Relaxed structures: P63/mmc InGaO3(0001) on P-3m1 MgBr2(0001)

4 cells of InGaO3(0001) on 3 of MgBr2(0001), with [2-1-10] along [1-100]; the film is strained by −0.3% and −0.3% in the plane and +0.4% along its normal. The learned potential PET-MAD placed the film on the substrate, for up to three pairs of terminations. DFT then relaxed up to 6 Å on each side of the interface, with the rest of the substrate held and the rest of the film rigid, and the same atoms of each slab alone.

The interface (18 Br, 12 Ga, 12 In, 9 Mg and 36 O atoms), relaxed in r2SCAN+rVV10:
87
Lattice="0 6.6227 0 -5.7354 -3.3114 0 0 0 50.4" pbc="T T F"
Br -3.821 -2.206 6.504
Br -5.733 1.105 6.504
Br -1.91 1.105 6.504
Mg -3.823 0.002 8.007
Mg 0 0.002 8.007
Mg -1.912 3.314 8.007
Br -5.733 -1.103 9.501
Br -1.909 -1.103 9.501
Br -3.821 2.209 9.501
Br -3.824 -2.208 12.761
Br -1.912 1.104 12.761
Br 0 4.415 12.761
Mg -3.824 0 14.259
Mg 0 0 14.259
Mg -1.912 3.311 14.259
Br -1.912 -1.104 15.756
Br -3.824 2.208 15.756
Br 0 2.208 15.756
Br -1.918 1.058 18.989
Br -3.828 4.387 18.996
Br -0.006 4.387 18.996
Mg -3.822 -0.034 20.503
Mg -1.922 3.281 20.48
Mg -0.009 6.581 20.502
Br -3.816 2.168 21.979
Br -0.021 2.167 21.96
Br -1.916 5.475 22.027
O -4.962 -2.828 24.675
O -4.956 0.486 24.675
Ga -5.047 -1.171 25.369
Ga -5.032 2.14 25.375
O -5.566 -1.172 27.113
O -5.565 2.139 27.115
O -2.816 0.485 27.18
O -2.816 3.794 27.18
In -1.844 2.139 28.141
In -1.845 5.451 28.138
In -4.635 0.483 28.326
In -4.635 3.795 28.326
O -0.837 0.483 29.245
O -0.838 3.795 29.245
O -3.714 -1.172 29.325
O -3.715 2.139 29.325
Ga -3.711 -1.172 31.243
O -4.667 0.483 31.244
Ga -0.843 0.483 31.243
Ga -3.711 2.139 31.243
O -1.799 2.139 31.244
O -4.667 3.795 31.244
Ga -0.843 3.795 31.243
O -1.799 5.45 31.244
O -3.711 -1.171 33.202
O -0.843 0.485 33.202
O -3.711 2.141 33.202
O -0.843 3.796 33.202
In -4.666 0.484 34.26
In -1.798 2.14 34.26
In -4.666 3.796 34.26
In -1.798 5.451 34.26
O -5.622 -1.173 35.319
O -2.754 0.483 35.319
O -5.622 2.139 35.319
O -2.754 3.794 35.319
Ga -5.621 -1.172 37.279
O -4.665 0.483 37.279
Ga -2.753 0.484 37.279
Ga -5.621 2.14 37.279
O -1.797 2.139 37.279
O -4.665 3.794 37.279
Ga -2.753 3.795 37.279
O -1.797 5.45 37.279
O -2.74 0.482 39.2
O -2.74 3.793 39.2
O -5.626 -1.174 39.277
O -5.626 2.138 39.277
In -1.826 2.138 40.209
In -1.826 5.449 40.209
In -4.612 0.483 40.375
In -4.612 3.794 40.375
O -3.651 -1.171 41.334
O -3.651 2.14 41.334
O -0.889 0.483 41.41
O -0.889 3.794 41.41
Ga -1.304 0.484 43.185
Ga -1.304 3.795 43.185
O -1.378 2.14 43.89
O -1.378 5.451 43.89

The strained slab of P63/mmc InGaO3(0001) alone (12 Ga, 12 In and 36 O atoms), relaxed in r2SCAN+rVV10:
60
Lattice="0 6.6227 0 -5.7354 -3.3114 0 0 0 33.6" pbc="T T F"
O -5.048 -2.829 7.192
O -5.048 0.483 7.192
Ga -5.115 -1.173 7.893
Ga -5.115 2.139 7.893
O -5.564 -1.173 9.655
O -2.804 0.483 9.727
O -5.564 2.139 9.655
O -2.804 3.794 9.727
In -1.839 2.139 10.69
In -1.839 5.45 10.691
In -4.626 0.483 10.861
In -4.626 3.794 10.861
O -0.826 0.483 11.789
O -0.826 3.794 11.789
O -3.711 -1.173 11.867
O -3.711 2.139 11.867
Ga -3.698 -1.172 13.786
O -4.654 0.483 13.787
Ga -0.83 0.483 13.786
Ga -3.698 2.139 13.786
O -1.786 2.139 13.787
O -4.654 3.795 13.787
Ga -0.83 3.795 13.786
O -1.786 5.45 13.787
O -3.698 -1.171 15.745
O -0.83 0.485 15.745
O -3.698 2.141 15.745
O -0.83 3.796 15.745
In -4.653 0.484 16.803
In -1.785 2.14 16.803
In -4.653 3.796 16.803
In -1.785 5.452 16.803
O -5.609 -1.173 17.862
O -2.741 0.483 17.862
O -5.609 2.139 17.862
O -2.741 3.794 17.862
Ga -5.608 -1.172 19.822
O -4.652 0.483 19.822
Ga -2.74 0.484 19.822
Ga -5.608 2.14 19.822
O -1.784 2.139 19.822
O -4.652 3.795 19.822
Ga -2.74 3.795 19.822
O -1.784 5.45 19.822
O -2.727 0.482 21.743
O -2.727 3.793 21.743
O -5.613 -1.174 21.82
O -5.613 2.138 21.82
In -1.813 2.138 22.752
In -1.813 5.449 22.752
In -4.599 0.483 22.918
In -4.599 3.794 22.918
O -3.638 -1.171 23.877
O -3.638 2.14 23.877
O -0.876 0.483 23.953
O -0.876 3.795 23.953
Ga -1.291 0.484 25.728
Ga -1.291 3.795 25.728
O -1.365 2.14 26.433
O -1.365 5.451 26.433
